Relaxed crystal structures

Rb2KHoF6 (Fm-3m), relaxed in r2SCAN:
{"group": "Fm-3m", "cell": {"a": 9.291}, "sites": [["Rb", "8c", 0.25, 0.25, 0.25], ["K", "4a", 0, 0, 0], ["Ho", "4b", 0.5, 0.5, 0.5], ["F", "24e", 0.2691, 0, 0]]}

Rb2KYF6 (R-3), relaxed in r2SCAN:
{"group": "R-3", "cell": {"a": 6.634, "c": 15.62}, "sites": [["Rb", "6c", 0, 0, 0.243], ["K", "3b", 0, 0, 0.5], ["Y", "3a", 0, 0, 0], ["F", "18f", 0.2275, 0.2943, 0.0803]]}

CsRb2YF6 (R3), relaxed in r2SCAN:
{"group": "R3", "cell": {"a": 6.851, "c": 16.073}, "sites": [["Rb", "3a", 0, 0, 0.238], ["Cs", "3a", 0, 0, 0.7562], ["Rb", "3a", 0, 0, 0.5045], ["Y", "3a", 0, 0, 0.0035], ["F", "9b", 0.2125, 0.2799, 0.0853], ["F", "9b", 0.7663, 0.7156, 0.9274]]}

Rb2KYF6 (R3), relaxed in r2SCAN:
{"group": "R3", "cell": {"a": 6.549, "c": 16.977}, "sites": [["Rb", "3a", 0, 0, 0.225], ["K", "3a", 0, 0, 0.7104], ["Rb", "3a", 0, 0, 0.4947], ["Y", "3a", 0, 0, 0.0051], ["F", "9b", 0.2536, 0.2678, 0.0852], ["F", "9b", 0.7512, 0.6878, 0.9395]]}

Rb2KScF6 (R3), relaxed in r2SCAN:
{"group": "R3", "cell": {"a": 6.401, "c": 16.359}, "sites": [["Rb", "3a", 0, 0, 0.228], ["K", "3a", 0, 0, 0.7128], ["Rb", "3a", 0, 0, 0.4926], ["Sc", "3a", 0, 0, 0.0018], ["F", "9b", 0.2356, 0.2669, 0.0766], ["F", "9b", 0.774, 0.7059, 0.9354]]}

CsRb2(BF4)F2 (P-4m2), relaxed in r2SCAN:
{"group": "P-4m2", "cell": {"a": 5.353, "c": 7.617}, "sites": [["Rb", "2g", 0, 0.5, 0.0581], ["Cs", "1d", 0, 0, 0.5], ["B", "1c", 0.5, 0.5, 0.5], ["F", "1a", 0, 0, 0], ["F", "1b", 0.5, 0.5, 0], ["F", "4k", 0.283, 0.5, 0.3965]]}

CsRb2(BF4)F2 (Cm), relaxed in r2SCAN:
{"group": "Cm", "cell": {"a": 14.933, "b": 5.726, "c": 4.889, "beta": 106.26}, "sites": [["Rb", "2a", 0.005, 0, 0], ["Rb", "2a", 0.2949, 0, 0.8112], ["Cs", "2a", 0.5761, 0, 0.5433], ["B", "2a", 0.8137, 0, 0.3542], ["F", "2a", 0.1053, 0, 0.5861], ["F", "2a", 0.4792, 0, 0.957], ["F", "2a", 0.7256, 0, 0.1579], ["F", "2a", 0.8039, 0, 0.6344], ["F", "4b", 0.3632, 0.2996, 0.3191]]}

Rb2KGaF6 (R3), relaxed in r2SCAN:
{"group": "R3", "cell": {"a": 6.453, "c": 14.779}, "sites": [["Rb", "3a", 0, 0, 0.228], ["K", "3a", 0, 0, 0.7499], ["Rb", "3a", 0, 0, 0.483], ["Ga", "3a", 0, 0, -0.0166], ["F", "9b", 0.2201, 0.2604, 0.057], ["F", "9b", 0.7913, 0.7392, 0.9075]]}

Rb2KScF6 (R3), relaxed in r2SCAN:
{"group": "R3", "cell": {"a": 6.58, "c": 15.198}, "sites": [["Rb", "3a", 0, 0, 0.226], ["K", "3a", 0, 0, 0.7551], ["Rb", "3a", 0, 0, 0.4836], ["Sc", "3a", 0, 0, -0.0152], ["F", "9b", 0.2366, 0.2659, 0.0608], ["F", "9b", 0.7793, 0.7347, 0.9052]]}

Rb2KInF6 (R3), relaxed in r2SCAN:
{"group": "R3", "cell": {"a": 6.46, "c": 16.575}, "sites": [["Rb", "3a", 0, 0, 0.227], ["K", "3a", 0, 0, 0.7122], ["Rb", "3a", 0, 0, 0.4937], ["In", "3a", 0, 0, 0.0031], ["F", "9b", 0.2427, 0.271, 0.0794], ["F", "9b", 0.7667, 0.7001, 0.9359]]}
